Relaxed structures from a DFT study of C at the Σ19 (331)[1-10] symmetric tilt grain boundary in fcc Cu

They can include metastable forms and reference structures, such as a clean host or a free molecule. Learned potentials proposed many of the starting structures, and made any amorphous part.

A periodic cell (CCu224), relaxed in r2SCAN with the first 40 atoms held:
225
Lattice="10.1135 0 0 5.0567 11.0209 0 0 0 23.4153" pbc="T T T"
Cu 6.321 10.588 0.041
Cu 8.849 10.588 0.041
Cu 11.377 10.588 0.041
Cu 13.906 10.588 0.041
Cu 3.793 7.366 0.924
Cu 6.321 7.366 0.924
Cu 8.849 7.366 0.924
Cu 11.377 7.366 0.924
Cu 2.528 1.456 1.102
Cu 5.057 1.456 1.102
Cu 7.585 1.456 1.102
Cu 10.113 1.456 1.102
Cu 3.793 3.481 1.735
Cu 6.321 3.481 1.735
Cu 8.849 3.481 1.735
Cu 11.377 3.481 1.735
Cu 5.057 9.271 1.764
Cu 7.585 9.271 1.764
Cu 10.113 9.271 1.764
Cu 12.641 9.271 1.764
Cu 2.528 3.761 21.651
Cu 5.057 3.761 21.651
Cu 7.585 3.761 21.651
Cu 10.113 3.761 21.651
Cu 6.321 8.992 21.681
Cu 8.849 8.992 21.681
Cu 11.377 8.992 21.681
Cu 13.906 8.992 21.681
Cu 5.057 6.966 22.313
Cu 7.585 6.966 22.313
Cu 10.113 6.966 22.313
Cu 12.641 6.966 22.313
Cu 1.264 1.856 22.492
Cu 3.793 1.856 22.492
Cu 6.321 1.856 22.492
Cu 8.849 1.856 22.492
Cu 3.793 5.078 23.374
Cu 6.321 5.078 23.374
Cu 8.849 5.078 23.374
Cu 11.377 5.078 23.374
Cu 5.056 5.629 2.308
Cu 7.584 5.631 2.311
Cu 10.112 5.63 2.309
Cu 12.641 5.63 2.309
Cu 1.263 0.128 2.713
Cu 3.791 0.131 2.716
Cu 6.319 0.131 2.718
Cu 8.848 0.128 2.713
Cu 3.791 7.7 3.336
Cu 6.32 7.699 3.337
Cu 8.848 7.701 3.338
Cu 11.376 7.701 3.337
Cu 2.527 2.156 3.48
Cu 5.056 2.157 3.485
Cu 7.585 2.156 3.48
Cu 10.112 2.154 3.478
Cu 3.792 4.247 4.114
Cu 6.319 4.248 4.114
Cu 8.848 4.248 4.11
Cu 11.377 4.247 4.11
Cu 5.055 9.694 4.281
Cu 7.584 9.693 4.281
Cu 10.112 9.696 4.284
Cu 12.64 9.693 4.282
Cu 5.056 6.261 4.915
Cu 7.584 6.262 4.915
Cu 10.113 6.26 4.915
Cu 12.641 6.262 4.915
Cu 1.264 0.689 5.139
Cu 3.79 0.692 5.145
Cu 6.322 0.693 5.146
Cu 8.847 0.69 5.138
Cu 2.527 2.757 5.845
Cu 7.584 2.758 5.845
Cu 10.112 2.758 5.837
Cu 6.321 8.264 5.849
Cu 13.904 8.264 5.849
Cu 5.056 2.754 5.856
Cu 8.85 8.264 5.852
Cu 11.375 8.264 5.851
Cu 3.792 4.819 6.557
Cu 6.319 4.819 6.557
Cu 8.845 4.821 6.554
Cu 11.379 4.822 6.554
Cu 5.056 10.267 6.779
Cu 7.586 10.265 6.788
Cu 10.112 10.269 6.791
Cu 12.638 10.264 6.786
Cu 5.056 6.839 7.417
Cu 7.585 6.837 7.421
Cu 10.113 6.834 7.421
Cu 12.641 6.837 7.421
Cu 1.267 1.267 7.574
Cu 3.792 1.264 7.587
Cu 6.319 1.264 7.587
Cu 8.843 1.268 7.573
Cu 2.529 3.354 8.217
Cu 5.057 3.359 8.22
Cu 7.583 3.353 8.216
Cu 10.113 3.36 8.193
Cu 6.324 8.82 8.366
Cu 8.851 8.817 8.371
Cu 11.375 8.817 8.37
Cu 13.903 8.82 8.366
Cu 3.798 5.393 8.981
Cu 6.314 5.392 8.981
Cu 8.849 5.383 8.987
Cu 11.377 5.383 8.987
Cu 5.055 10.865 9.323
Cu 7.588 10.896 9.382
Cu 10.111 10.892 9.388
Cu 12.634 10.898 9.38
Cu 1.274 2.024 9.953
Cu 3.796 2.018 9.964
Cu 6.313 2.018 9.965
Cu 8.838 2.022 9.953
Cu 10.111 7.245 9.967
Cu 5.055 7.27 9.959
Cu 7.58 7.257 9.958
Cu 12.642 7.257 9.958
Cu 5.054 4.049 10.599
Cu 10.113 4.048 10.583
Cu 2.557 4.07 10.589
Cu 7.551 4.069 10.587
Cu 6.317 9.191 10.779
Cu 8.844 9.165 10.781
Cu 11.371 9.166 10.78
Cu 13.899 9.193 10.778
C 10.114 2.175 11.583
Cu 3.796 5.932 11.674
Cu 6.313 5.931 11.674
Cu 8.843 5.91 11.675
Cu 11.378 5.913 11.675
Cu 3.796 0.424 11.751
Cu 6.32 0.424 11.752
Cu 1.264 0.466 11.778
Cu 8.851 0.466 11.782
Cu 3.801 3.632 12.631
Cu 6.316 3.632 12.63
Cu 8.836 3.566 12.597
Cu 11.392 3.57 12.601
Cu 10.111 9.542 12.809
Cu 5.055 9.552 12.815
Cu 7.576 9.563 12.805
Cu 12.646 9.56 12.806
Cu 3.79 7.525 13.449
Cu 6.32 7.525 13.447
Cu 8.843 7.521 13.435
Cu 11.378 7.52 13.438
Cu 2.57 1.721 13.54
Cu 5.058 1.726 13.486
Cu 7.545 1.722 13.538
Cu 10.115 1.719 13.566
Cu 2.518 5.352 13.995
Cu 5.056 5.38 14.025
Cu 7.594 5.35 13.994
Cu 10.112 5.358 13.998
Cu 8.856 10.853 14.44
Cu 11.372 10.854 14.438
Cu 6.326 10.855 14.454
Cu 13.901 10.854 14.453
Cu 3.797 3.315 15.057
Cu 6.316 3.316 15.055
Cu 8.843 3.318 15.059
Cu 11.385 3.318 15.062
Cu 5.057 8.836 15.202
Cu 7.588 8.836 15.194
Cu 10.114 8.834 15.192
Cu 12.639 8.835 15.195
Cu 3.787 6.749 15.824
Cu 6.327 6.749 15.821
Cu 8.85 6.745 15.814
Cu 11.376 6.745 15.817
Cu 2.527 1.306 16.013
Cu 5.056 1.31 15.998
Cu 7.585 1.307 16.012
Cu 10.113 1.307 16.013
Cu 2.53 4.747 16.64
Cu 5.057 4.748 16.634
Cu 7.584 4.747 16.637
Cu 10.114 4.748 16.638
Cu 6.322 10.304 16.869
Cu 8.849 10.31 16.862
Cu 11.376 10.31 16.861
Cu 13.904 10.304 16.869
Cu 1.264 2.745 17.574
Cu 3.792 2.744 17.568
Cu 6.321 2.745 17.567
Cu 8.849 2.746 17.572
Cu 5.056 8.244 17.564
Cu 7.586 8.248 17.563
Cu 10.112 8.247 17.559
Cu 12.639 8.247 17.564
Cu 3.794 6.192 18.273
Cu 6.319 6.192 18.273
Cu 8.848 6.193 18.271
Cu 11.378 6.193 18.271
Cu 2.527 0.738 18.505
Cu 5.057 0.74 18.501
Cu 7.585 0.739 18.504
Cu 10.112 0.738 18.506
Cu 2.529 4.178 19.139
Cu 5.056 4.177 19.136
Cu 7.584 4.179 19.137
Cu 10.114 4.18 19.138
Cu 6.319 9.745 19.303
Cu 8.849 9.746 19.301
Cu 11.376 9.747 19.301
Cu 13.905 9.745 19.304
Cu 5.056 7.66 19.936
Cu 7.584 7.661 19.933
Cu 10.113 7.661 19.932
Cu 12.642 7.66 19.933
Cu 1.264 2.186 20.079
Cu 3.794 2.184 20.078
Cu 6.321 2.185 20.079
Cu 8.85 2.186 20.08
Cu 3.792 5.638 20.702
Cu 6.321 5.638 20.701
Cu 8.849 5.639 20.7
Cu 11.378 5.639 20.701
Cu 2.527 0.117 21.1
Cu 5.056 0.117 21.106
Cu 7.586 0.117 21.102
Cu 10.113 0.118 21.104

A periodic cell (CCu224), relaxed in r2SCAN with the first 40 atoms held:
225
Lattice="10.1135 0 0 5.0567 11.0209 0 0 0 23.4153" pbc="T T T"
Cu 6.321 10.588 0.041
Cu 8.849 10.588 0.041
Cu 11.377 10.588 0.041
Cu 13.906 10.588 0.041
Cu 3.793 7.366 0.924
Cu 6.321 7.366 0.924
Cu 8.849 7.366 0.924
Cu 11.377 7.366 0.924
Cu 2.528 1.456 1.102
Cu 5.057 1.456 1.102
Cu 7.585 1.456 1.102
Cu 10.113 1.456 1.102
Cu 3.793 3.481 1.735
Cu 6.321 3.481 1.735
Cu 8.849 3.481 1.735
Cu 11.377 3.481 1.735
Cu 5.057 9.271 1.764
Cu 7.585 9.271 1.764
Cu 10.113 9.271 1.764
Cu 12.641 9.271 1.764
Cu 2.528 3.761 21.651
Cu 5.057 3.761 21.651
Cu 7.585 3.761 21.651
Cu 10.113 3.761 21.651
Cu 6.321 8.992 21.681
Cu 8.849 8.992 21.681
Cu 11.377 8.992 21.681
Cu 13.906 8.992 21.681
Cu 5.057 6.966 22.313
Cu 7.585 6.966 22.313
Cu 10.113 6.966 22.313
Cu 12.641 6.966 22.313
Cu 1.264 1.856 22.492
Cu 3.793 1.856 22.492
Cu 6.321 1.856 22.492
Cu 8.849 1.856 22.492
Cu 3.793 5.078 23.374
Cu 6.321 5.078 23.374
Cu 8.849 5.078 23.374
Cu 11.377 5.078 23.374
Cu 5.055 5.621 2.309
Cu 7.584 5.622 2.31
Cu 10.112 5.623 2.31
Cu 12.64 5.623 2.309
Cu 1.262 0.118 2.705
Cu 3.791 0.12 2.713
Cu 6.319 0.122 2.715
Cu 8.848 0.12 2.713
Cu 3.789 7.679 3.337
Cu 6.319 7.676 3.336
Cu 8.847 7.678 3.338
Cu 11.375 7.68 3.339
Cu 2.526 2.144 3.475
Cu 5.054 2.144 3.48
Cu 7.584 2.144 3.48
Cu 10.112 2.144 3.475
Cu 3.791 4.227 4.114
Cu 6.319 4.225 4.115
Cu 8.847 4.228 4.115
Cu 11.376 4.228 4.114
Cu 5.054 9.663 4.276
Cu 7.582 9.662 4.275
Cu 10.112 9.67 4.279
Cu 12.638 9.67 4.28
Cu 5.054 6.228 4.918
Cu 7.583 6.227 4.918
Cu 10.112 6.228 4.92
Cu 12.639 6.228 4.92
Cu 1.261 0.661 5.113
Cu 3.787 0.667 5.13
Cu 6.317 0.669 5.137
Cu 8.849 0.667 5.129
Cu 2.526 2.729 5.838
Cu 10.11 2.73 5.838
Cu 3.786 8.22 5.848
Cu 8.85 8.22 5.848
Cu 5.052 2.725 5.851
Cu 7.584 2.725 5.851
Cu 6.319 8.213 5.85
Cu 11.375 8.224 5.853
Cu 3.789 4.778 6.569
Cu 6.318 4.777 6.563
Cu 8.845 4.778 6.569
Cu 11.374 4.778 6.57
Cu 5.052 10.221 6.757
Cu 7.582 10.221 6.757
Cu 10.11 10.235 6.771
Cu 12.638 10.235 6.769
Cu 5.045 6.771 7.427
Cu 7.591 6.77 7.427
Cu 10.115 6.772 7.426
Cu 12.635 6.772 7.426
Cu 1.26 1.214 7.518
Cu 3.785 1.219 7.558
Cu 6.317 1.224 7.579
Cu 8.849 1.22 7.557
Cu 2.528 3.309 8.216
Cu 5.057 3.316 8.224
Cu 7.578 3.316 8.224
Cu 10.106 3.309 8.215
Cu 6.318 8.776 8.341
Cu 8.848 8.782 8.342
Cu 11.375 8.797 8.347
Cu 13.901 8.782 8.341
Cu 3.763 5.295 9.043
Cu 6.318 5.318 9.009
Cu 8.873 5.294 9.043
Cu 11.374 5.296 9.049
Cu 5.038 10.805 9.335
Cu 7.594 10.804 9.336
Cu 10.115 10.828 9.378
Cu 12.631 10.829 9.377
Cu 1.259 1.899 9.825
Cu 3.826 1.94 9.905
Cu 8.806 1.94 9.904
Cu 5.052 7.218 9.901
Cu 7.579 7.219 9.9
Cu 10.107 7.236 9.883
Cu 12.638 7.235 9.884
Cu 6.316 1.968 9.958
Cu 5.049 3.979 10.639
Cu 7.583 3.98 10.639
Cu 2.516 3.878 10.701
Cu 10.12 3.879 10.701
Cu 6.315 9.103 10.78
Cu 8.842 9.098 10.785
Cu 11.371 9.1 10.794
Cu 13.9 9.098 10.784
Cu 3.763 5.96 11.626
Cu 6.312 5.956 11.647
Cu 8.86 5.961 11.624
Cu 11.367 6.017 11.609
Cu 1.268 0.385 11.684
Cu 3.837 0.375 11.716
Cu 6.322 0.397 11.748
Cu 8.808 0.376 11.715
C 1.262 2.38 11.718
Cu 3.848 3.816 12.738
Cu 6.322 3.752 12.692
Cu 8.798 3.817 12.737
Cu 11.381 3.945 12.824
Cu 10.112 9.545 12.812
Cu 12.641 9.544 12.812
Cu 5.06 9.566 12.794
Cu 7.579 9.566 12.794
Cu 2.529 1.841 13.336
Cu 10.114 1.842 13.333
Cu 5.059 1.8 13.428
Cu 7.586 1.801 13.426
Cu 3.805 7.547 13.443
Cu 8.838 7.547 13.441
Cu 6.322 7.555 13.446
Cu 11.377 7.54 13.464
Cu 5.07 5.459 14.106
Cu 7.572 5.458 14.105
Cu 2.55 5.487 14.158
Cu 10.092 5.487 14.156
Cu 11.378 10.925 14.392
Cu 6.321 10.954 14.373
Cu 8.838 10.953 14.371
Cu 13.918 10.953 14.37
Cu 3.787 3.333 15.081
Cu 6.322 3.341 15.067
Cu 8.857 3.332 15.079
Cu 11.379 3.347 15.125
Cu 5.06 8.918 15.18
Cu 7.584 8.918 15.18
Cu 10.108 8.906 15.188
Cu 12.649 8.906 15.188
Cu 3.805 6.846 15.874
Cu 6.321 6.84 15.86
Cu 8.837 6.846 15.872
Cu 11.377 6.846 15.887
Cu 2.529 1.35 15.956
Cu 5.058 1.344 15.97
Cu 7.584 1.344 15.969
Cu 10.114 1.35 15.955
Cu 5.059 4.793 16.644
Cu 7.585 4.792 16.643
Cu 2.535 4.801 16.667
Cu 10.108 4.801 16.665
Cu 6.322 10.368 16.83
Cu 8.851 10.363 16.834
Cu 11.378 10.359 16.84
Cu 13.905 10.362 16.834
Cu 3.792 2.764 17.563
Cu 6.32 2.767 17.555
Cu 8.85 2.765 17.562
Cu 11.378 2.76 17.57
Cu 5.06 8.315 17.573
Cu 7.583 8.316 17.572
Cu 10.111 8.312 17.578
Cu 12.644 8.311 17.579
Cu 3.796 6.236 18.29
Cu 6.321 6.234 18.281
Cu 8.847 6.235 18.289
Cu 11.378 6.234 18.297
Cu 2.53 0.762 18.486
Cu 5.056 0.765 18.488
Cu 7.586 0.766 18.488
Cu 10.111 0.762 18.485
Cu 2.529 4.194 19.139
Cu 5.058 4.197 19.131
Cu 7.585 4.197 19.13
Cu 10.114 4.195 19.137
Cu 6.32 9.781 19.299
Cu 8.848 9.779 19.301
Cu 11.377 9.779 19.302
Cu 13.906 9.779 19.302
Cu 5.057 7.683 19.937
Cu 7.583 7.684 19.937
Cu 10.112 7.685 19.941
Cu 12.641 7.684 19.941
Cu 1.264 2.192 20.075
Cu 3.793 2.195 20.076
Cu 6.322 2.198 20.073
Cu 8.85 2.195 20.076
Cu 3.793 5.646 20.703
Cu 6.321 5.646 20.7
Cu 8.848 5.646 20.702
Cu 11.377 5.646 20.705
Cu 2.528 0.124 21.104
Cu 5.056 0.124 21.105
Cu 7.585 0.124 21.105
Cu 10.113 0.124 21.105

A periodic cell (CCu224), relaxed in r2SCAN with the first 40 atoms held:
225
Lattice="10.1135 0 0 5.0567 11.0209 0 0 0 23.4153" pbc="T T T"
Cu 6.321 10.588 0.041
Cu 8.849 10.588 0.041
Cu 11.377 10.588 0.041
Cu 13.906 10.588 0.041
Cu 3.793 7.366 0.924
Cu 6.321 7.366 0.924
Cu 8.849 7.366 0.924
Cu 11.377 7.366 0.924
Cu 2.528 1.456 1.102
Cu 5.057 1.456 1.102
Cu 7.585 1.456 1.102
Cu 10.113 1.456 1.102
Cu 3.793 3.481 1.735
Cu 6.321 3.481 1.735
Cu 8.849 3.481 1.735
Cu 11.377 3.481 1.735
Cu 5.057 9.271 1.764
Cu 7.585 9.271 1.764
Cu 10.113 9.271 1.764
Cu 12.641 9.271 1.764
Cu 2.528 3.761 21.651
Cu 5.057 3.761 21.651
Cu 7.585 3.761 21.651
Cu 10.113 3.761 21.651
Cu 6.321 8.992 21.681
Cu 8.849 8.992 21.681
Cu 11.377 8.992 21.681
Cu 13.906 8.992 21.681
Cu 5.057 6.966 22.313
Cu 7.585 6.966 22.313
Cu 10.113 6.966 22.313
Cu 12.641 6.966 22.313
Cu 1.264 1.856 22.492
Cu 3.793 1.856 22.492
Cu 6.321 1.856 22.492
Cu 8.849 1.856 22.492
Cu 3.793 5.078 23.374
Cu 6.321 5.078 23.374
Cu 8.849 5.078 23.374
Cu 11.377 5.078 23.374
Cu 5.058 5.627 2.307
Cu 7.582 5.628 2.307
Cu 10.112 5.628 2.306
Cu 12.64 5.627 2.305
Cu 1.262 0.128 2.722
Cu 3.789 0.128 2.713
Cu 6.319 0.126 2.71
Cu 8.849 0.127 2.714
Cu 3.794 7.692 3.335
Cu 6.318 7.7 3.342
Cu 8.841 7.692 3.334
Cu 11.374 7.694 3.331
Cu 2.525 2.149 3.483
Cu 10.112 2.149 3.484
Cu 5.051 2.151 3.478
Cu 7.586 2.152 3.478
Cu 3.788 4.239 4.105
Cu 6.319 4.238 4.106
Cu 8.849 4.239 4.107
Cu 11.375 4.232 4.111
Cu 5.055 9.692 4.288
Cu 7.58 9.692 4.287
Cu 10.105 9.683 4.272
Cu 12.643 9.682 4.273
Cu 5.057 6.245 4.911
Cu 7.58 6.245 4.912
Cu 10.109 6.245 4.902
Cu 12.641 6.244 4.902
Cu 3.784 0.686 5.144
Cu 6.319 0.693 5.112
Cu 8.852 0.685 5.146
Cu 1.262 0.686 5.155
Cu 5.046 2.759 5.84
Cu 7.59 2.759 5.84
Cu 3.8 8.245 5.845
Cu 8.836 8.245 5.843
Cu 11.375 8.223 5.826
Cu 2.524 2.739 5.857
Cu 10.111 2.74 5.857
Cu 6.318 8.25 5.853
Cu 3.788 4.8 6.547
Cu 8.847 4.8 6.548
Cu 11.374 4.797 6.542
Cu 6.317 4.802 6.556
Cu 10.072 10.234 6.755
Cu 12.676 10.235 6.757
Cu 5.062 10.252 6.793
Cu 7.571 10.252 6.793
Cu 5.059 6.817 7.416
Cu 7.578 6.817 7.417
Cu 10.096 6.798 7.399
Cu 12.652 6.798 7.399
Cu 6.318 1.358 7.538
Cu 1.259 1.244 7.614
Cu 3.763 1.259 7.609
Cu 8.871 1.261 7.609
Cu 2.52 3.344 8.227
Cu 10.113 3.344 8.228
Cu 5.043 3.353 8.229
Cu 7.591 3.354 8.229
C 11.373 10.57 8.166
Cu 11.374 8.673 8.403
Cu 6.318 8.816 8.385
Cu 8.821 8.791 8.391
Cu 13.928 8.791 8.391
Cu 3.795 5.361 8.971
Cu 6.317 5.36 8.981
Cu 8.838 5.362 8.973
Cu 11.373 5.371 8.961
Cu 5.061 10.883 9.438
Cu 7.571 10.882 9.439
Cu 10.065 10.909 9.556
Cu 12.68 10.909 9.557
Cu 5.058 7.221 9.946
Cu 7.573 7.222 9.947
Cu 1.258 2.035 9.996
Cu 3.767 2.046 10.01
Cu 8.862 2.044 10.011
Cu 6.314 2.059 10.028
Cu 10.092 7.197 9.961
Cu 12.651 7.195 9.961
Cu 2.517 4.086 10.607
Cu 5.045 4.073 10.613
Cu 7.585 4.071 10.613
Cu 10.114 4.086 10.607
Cu 6.312 9.123 10.813
Cu 8.828 9.094 10.831
Cu 13.911 9.092 10.834
Cu 11.37 9.056 10.866
Cu 3.794 5.94 11.701
Cu 6.314 5.939 11.689
Cu 8.833 5.939 11.7
Cu 11.37 5.949 11.705
Cu 1.263 0.419 11.764
Cu 3.787 0.412 11.761
Cu 6.318 0.415 11.795
Cu 8.851 0.411 11.763
Cu 3.786 3.642 12.631
Cu 6.319 3.638 12.629
Cu 8.853 3.641 12.631
Cu 11.377 3.642 12.628
Cu 5.061 9.563 12.839
Cu 7.573 9.563 12.838
Cu 10.101 9.566 12.838
Cu 12.645 9.566 12.839
Cu 2.526 1.742 13.48
Cu 5.052 1.744 13.486
Cu 7.586 1.744 13.486
Cu 10.113 1.742 13.481
Cu 3.791 7.54 13.463
Cu 6.318 7.534 13.458
Cu 8.845 7.539 13.462
Cu 11.374 7.547 13.462
Cu 2.524 5.385 14.029
Cu 5.054 5.379 14.027
Cu 7.582 5.379 14.027
Cu 10.112 5.384 14.029
Cu 6.319 10.893 14.444
Cu 8.843 10.89 14.445
Cu 11.375 10.889 14.447
Cu 13.907 10.89 14.445
Cu 3.791 3.316 15.051
Cu 6.319 3.314 15.052
Cu 8.847 3.316 15.051
Cu 11.376 3.315 15.05
Cu 5.057 8.862 15.21
Cu 7.583 8.862 15.21
Cu 10.111 8.864 15.213
Cu 12.643 8.865 15.213
Cu 3.791 6.769 15.833
Cu 6.319 6.769 15.831
Cu 8.847 6.769 15.833
Cu 11.376 6.773 15.832
Cu 2.526 1.327 16.005
Cu 5.054 1.325 16.006
Cu 7.584 1.324 16.005
Cu 10.113 1.327 16.005
Cu 2.526 4.756 16.63
Cu 5.056 4.756 16.631
Cu 7.583 4.755 16.631
Cu 10.112 4.756 16.63
Cu 6.32 10.328 16.865
Cu 8.847 10.328 16.871
Cu 11.376 10.329 16.87
Cu 13.905 10.329 16.87
Cu 3.791 2.755 17.569
Cu 6.32 2.755 17.569
Cu 8.848 2.756 17.568
Cu 11.376 2.757 17.571
Cu 5.056 8.263 17.57
Cu 7.584 8.263 17.571
Cu 10.112 8.264 17.573
Cu 12.641 8.264 17.573
Cu 3.79 6.2 18.272
Cu 6.319 6.201 18.273
Cu 8.847 6.2 18.273
Cu 11.376 6.2 18.271
Cu 2.525 0.75 18.506
Cu 5.055 0.751 18.508
Cu 7.583 0.751 18.507
Cu 10.113 0.751 18.505
Cu 2.527 4.186 19.136
Cu 5.055 4.186 19.135
Cu 7.584 4.185 19.134
Cu 10.112 4.186 19.135
Cu 6.32 9.756 19.304
Cu 8.848 9.757 19.309
Cu 11.376 9.756 19.307
Cu 13.905 9.757 19.307
Cu 5.054 7.665 19.935
Cu 7.584 7.665 19.935
Cu 10.111 7.664 19.936
Cu 12.639 7.665 19.935
Cu 1.263 2.193 20.081
Cu 3.79 2.192 20.08
Cu 6.32 2.193 20.08
Cu 8.849 2.192 20.079
Cu 3.792 5.641 20.701
Cu 6.32 5.64 20.7
Cu 8.848 5.64 20.702
Cu 11.376 5.64 20.7
Cu 2.527 0.121 21.107
Cu 5.057 0.12 21.108
Cu 7.585 0.121 21.105
Cu 10.114 0.121 21.105

A periodic cell (CCu224), relaxed in r2SCAN with the first 40 atoms held:
225
Lattice="10.1135 0 0 5.0567 11.0209 0 0 0 23.4153" pbc="T T T"
Cu 6.321 10.588 0.041
Cu 8.849 10.588 0.041
Cu 11.377 10.588 0.041
Cu 13.906 10.588 0.041
Cu 3.793 7.366 0.924
Cu 6.321 7.366 0.924
Cu 8.849 7.366 0.924
Cu 11.377 7.366 0.924
Cu 2.528 1.456 1.102
Cu 5.057 1.456 1.102
Cu 7.585 1.456 1.102
Cu 10.113 1.456 1.102
Cu 3.793 3.481 1.735
Cu 6.321 3.481 1.735
Cu 8.849 3.481 1.735
Cu 11.377 3.481 1.735
Cu 5.057 9.271 1.764
Cu 7.585 9.271 1.764
Cu 10.113 9.271 1.764
Cu 12.641 9.271 1.764
Cu 2.528 3.761 21.651
Cu 5.057 3.761 21.651
Cu 7.585 3.761 21.651
Cu 10.113 3.761 21.651
Cu 6.321 8.992 21.681
Cu 8.849 8.992 21.681
Cu 11.377 8.992 21.681
Cu 13.906 8.992 21.681
Cu 5.057 6.966 22.313
Cu 7.585 6.966 22.313
Cu 10.113 6.966 22.313
Cu 12.641 6.966 22.313
Cu 1.264 1.856 22.492
Cu 3.793 1.856 22.492
Cu 6.321 1.856 22.492
Cu 8.849 1.856 22.492
Cu 3.793 5.078 23.374
Cu 6.321 5.078 23.374
Cu 8.849 5.078 23.374
Cu 11.377 5.078 23.374
Cu 5.057 5.626 2.305
Cu 7.585 5.629 2.308
Cu 10.113 5.629 2.309
Cu 12.641 5.628 2.304
Cu 1.263 0.125 2.707
Cu 3.792 0.126 2.715
Cu 6.319 0.126 2.715
Cu 8.847 0.125 2.705
Cu 3.79 7.691 3.334
Cu 6.32 7.691 3.334
Cu 8.849 7.696 3.338
Cu 11.375 7.697 3.338
Cu 2.529 2.151 3.475
Cu 5.055 2.15 3.482
Cu 7.581 2.152 3.474
Cu 10.112 2.153 3.471
Cu 3.791 4.238 4.109
Cu 6.319 4.239 4.108
Cu 8.846 4.242 4.105
Cu 11.378 4.242 4.106
Cu 5.054 9.682 4.267
Cu 7.583 9.686 4.279
Cu 10.111 9.688 4.284
Cu 12.64 9.686 4.279
Cu 5.055 6.244 4.906
Cu 7.584 6.248 4.91
Cu 12.64 6.249 4.909
Cu 10.112 6.252 4.915
Cu 1.263 0.685 5.117
Cu 3.79 0.683 5.143
Cu 6.32 0.684 5.143
Cu 8.847 0.684 5.117
Cu 2.527 2.748 5.837
Cu 7.583 2.747 5.836
Cu 10.112 2.753 5.825
Cu 3.79 8.246 5.838
Cu 6.319 8.246 5.84
Cu 5.055 2.742 5.851
Cu 8.848 8.252 5.853
Cu 11.374 8.252 5.852
Cu 8.848 4.802 6.55
Cu 11.374 4.802 6.55
Cu 3.79 4.798 6.55
Cu 6.319 4.798 6.55
Cu 5.054 10.255 6.747
Cu 7.583 10.257 6.777
Cu 10.111 10.258 6.788
Cu 12.639 10.257 6.775
Cu 5.055 6.803 7.401
Cu 7.588 6.808 7.409
Cu 10.111 6.817 7.425
Cu 12.635 6.807 7.408
Cu 1.271 1.264 7.535
Cu 8.838 1.264 7.534
Cu 3.794 1.255 7.582
Cu 6.315 1.256 7.582
Cu 2.535 3.338 8.211
Cu 5.054 3.339 8.226
Cu 7.573 3.338 8.21
Cu 10.111 3.328 8.2
Cu 6.328 8.787 8.33
Cu 13.895 8.785 8.328
Cu 8.849 8.811 8.367
Cu 11.374 8.811 8.366
Cu 8.851 5.342 8.979
Cu 11.371 5.342 8.979
Cu 3.787 5.359 8.983
Cu 6.322 5.359 8.983
Cu 5.054 10.896 9.217
Cu 7.616 10.887 9.349
Cu 12.605 10.888 9.346
Cu 10.111 10.888 9.397
Cu 1.272 2.014 9.921
Cu 8.834 2.016 9.919
Cu 5.053 7.23 9.917
Cu 7.605 7.223 9.925
Cu 10.11 7.222 9.94
Cu 12.614 7.223 9.926
Cu 3.79 2.008 9.979
Cu 6.316 2.008 9.979
Cu 2.526 4.032 10.607
Cu 5.053 4.045 10.608
Cu 7.58 4.033 10.606
Cu 10.11 4.022 10.604
Cu 6.394 9.109 10.76
Cu 8.864 9.142 10.786
Cu 11.352 9.143 10.785
Cu 13.823 9.111 10.756
C 5.054 10.448 11.091
Cu 3.782 5.945 11.661
Cu 6.321 5.946 11.66
Cu 8.848 5.913 11.673
Cu 11.368 5.913 11.673
Cu 3.816 0.427 11.775
Cu 6.294 0.427 11.775
Cu 1.362 0.543 11.836
Cu 8.748 0.545 11.833
Cu 8.845 3.623 12.634
Cu 11.382 3.623 12.636
Cu 3.798 3.669 12.643
Cu 6.316 3.67 12.643
Cu 7.608 9.544 12.831
Cu 10.111 9.541 12.823
Cu 12.614 9.545 12.828
Cu 5.053 9.551 12.843
Cu 11.374 7.514 13.45
Cu 2.562 1.775 13.539
Cu 5.056 1.766 13.5
Cu 7.549 1.776 13.537
Cu 3.786 7.523 13.464
Cu 6.323 7.523 13.463
Cu 8.849 7.514 13.451
Cu 10.113 1.765 13.554
Cu 2.525 5.378 14.03
Cu 5.056 5.393 14.037
Cu 7.586 5.379 14.03
Cu 10.112 5.368 14.023
Cu 8.855 10.886 14.437
Cu 11.371 10.886 14.436
Cu 6.332 10.889 14.455
Cu 13.894 10.889 14.454
Cu 3.799 3.337 15.074
Cu 6.314 3.338 15.073
Cu 8.846 3.327 15.072
Cu 11.38 3.327 15.074
Cu 5.057 8.861 15.199
Cu 7.587 8.856 15.202
Cu 10.113 8.853 15.198
Cu 12.641 8.856 15.2
Cu 3.79 6.768 15.841
Cu 6.322 6.769 15.841
Cu 8.85 6.765 15.831
Cu 11.376 6.765 15.83
Cu 2.53 1.324 16.019
Cu 5.056 1.327 16.003
Cu 7.581 1.324 16.018
Cu 10.112 1.32 16.028
Cu 2.526 4.761 16.647
Cu 7.586 4.762 16.646
Cu 10.113 4.761 16.646
Cu 5.057 4.768 16.652
Cu 6.322 10.321 16.872
Cu 8.85 10.324 16.862
Cu 11.376 10.323 16.861
Cu 13.904 10.322 16.871
Cu 1.264 2.756 17.581
Cu 3.793 2.756 17.576
Cu 6.319 2.756 17.575
Cu 8.848 2.756 17.581
Cu 5.056 8.261 17.569
Cu 7.585 8.262 17.567
Cu 10.113 8.262 17.567
Cu 12.641 8.262 17.567
Cu 3.79 6.205 18.283
Cu 6.322 6.205 18.283
Cu 8.849 6.205 18.279
Cu 11.377 6.205 18.279
Cu 2.529 0.747 18.509
Cu 5.056 0.748 18.504
Cu 7.583 0.747 18.509
Cu 10.113 0.746 18.512
Cu 2.529 4.187 19.141
Cu 5.056 4.187 19.141
Cu 7.584 4.188 19.141
Cu 10.113 4.189 19.142
Cu 6.32 9.754 19.307
Cu 8.85 9.754 19.304
Cu 11.376 9.755 19.304
Cu 13.906 9.754 19.307
Cu 5.055 7.666 19.937
Cu 7.584 7.668 19.935
Cu 10.112 7.667 19.936
Cu 12.641 7.668 19.936
Cu 1.264 2.192 20.082
Cu 3.792 2.191 20.081
Cu 6.32 2.19 20.081
Cu 8.848 2.191 20.082
Cu 3.792 5.641 20.706
Cu 6.32 5.641 20.706
Cu 8.848 5.642 20.704
Cu 11.377 5.642 20.704
Cu 2.528 0.12 21.104
Cu 5.056 0.12 21.106
Cu 7.585 0.119 21.107
Cu 10.113 0.12 21.107
